Relaxed structures: PtAgF4

In PtAgF4, every Ag atom was replaced by Cu or Au. Each began in the structure of PtAgF4, and the atoms and the lattice relaxed within its symmetry.

PtAgF4 (C2/m), relaxed in LDA (VASP):
{"group": "C2/m", "cell": {"a": 6.975, "b": 6.654, "c": 3.662, "beta": 95.92}, "sites": [["Ag", "2a", 0, 0, 0], ["F", "4h", 0, 0.206, 0.5], ["F", "4i", 0.1716, 0.5, 0.9586], ["Pt", "2d", 0, 0.5, 0.5]]}

PtAgF4 (C2/m), relaxed in WC (SIESTA):
{"group": "C2/m", "cell": {"a": 7.169, "b": 6.71, "c": 3.808, "beta": 97.68}, "sites": [["Ag", "2a", 0, 0, 0], ["F", "4h", 0, 0.2071, 0.5], ["F", "4i", 0.1727, 0.5, 0.9443], ["Pt", "2d", 0, 0.5, 0.5]]}

PtAuF4 (C2/m), unstable to distortion according to a learned potential, relaxed in LDA (VASP):
{"group": "C2/m", "cell": {"a": 6.736, "b": 6.429, "c": 4.181, "beta": 105.84}, "sites": [["Au", "2a", 0, 0, 0], ["F", "4h", 0, 0.1988, 0.5], ["F", "4i", 0.1884, 0.5, 0.9462], ["Pt", "2d", 0, 0.5, 0.5]]}

PtAuF4 (C2/m), unstable to distortion according to a learned potential, relaxed in rMS-RPBEl (VASP):
{"group": "C2/m", "cell": {"a": 7.447, "b": 7.106, "c": 4.692, "beta": 112.53}, "sites": [["Au", "2a", 0, 0, 0], ["F", "4h", 0, 0.228, 0.5], ["F", "4i", 0.2086, 0.5, 0.9192], ["Pt", "2d", 0, 0.5, 0.5]]}

PtAuF4 (C2/m), unstable to distortion according to a learned potential, relaxed in WC (SIESTA):
{"group": "C2/m", "cell": {"a": 6.905, "b": 6.54, "c": 4.296, "beta": 107.32}, "sites": [["Au", "2a", 0, 0, 0], ["F", "4h", 0, 0.2027, 0.5], ["F", "4i", 0.1835, 0.5, 0.9473], ["Pt", "2d", 0, 0.5, 0.5]]}

PtCuF4 (C2/m), held on the lattice of PtAgF4, spin-polarized, relaxed in PBEsol (our DFT code) (doubtful):
{"group": "C2/m", "cell": {"a": 7.168, "b": 6.659, "c": 3.834, "beta": 97.74}, "sites": [["Cu", "2a", 0, 0, 0], ["F", "4h", 0, 0.2041, 0.5], ["F", "4i", 0.2266, 0.5, 0.8633], ["Pt", "2d", 0, 0.5, 0.5]]}

PtCuF4 (C2/m), held on the lattice of PtAgF4, spin-polarized, relaxed in WC (SIESTA) (doubtful):
{"group": "C2/m", "cell": {"a": 7.167, "b": 6.71, "c": 3.809, "beta": 97.67}, "sites": [["Cu", "2a", 0, 0, 0], ["F", "4h", 0, 0.2042, 0.5], ["F", "4i", 0.2194, 0.5, 0.8798], ["Pt", "2d", 0, 0.5, 0.5]]}
